Relaxed crystal structures

Nb2AlB2 (Cmmm), relaxed in r2SCAN:
{"group": "Cmmm", "cell": {"a": 3.129, "b": 11.624, "c": 3.324}, "sites": [["Nb", "4j", 0, 0.3586, 0.5], ["Al", "2a", 0, 0, 0], ["B", "4i", 0, 0.2104, 0]]}

Ti2AlB2 (R-3m), relaxed in r2SCAN:
{"group": "R-3m", "cell": {"a": 3.008, "c": 23.101}, "sites": [["Ti", "6c", 0, 0, 0.4325], ["Al", "3a", 0, 0, 0], ["B", "6c", 0, 0, 0.1674]]}

Zr2AlB2 (P-6m2), relaxed in r2SCAN:
{"group": "P-6m2", "cell": {"a": 3.186, "c": 8.27}, "sites": [["Zr", "2h", "1/3", "2/3", 0.2069], ["Al", "1b", 0, 0, 0.5], ["B", "1a", 0, 0, 0], ["B", "1e", "2/3", "1/3", 0]]}
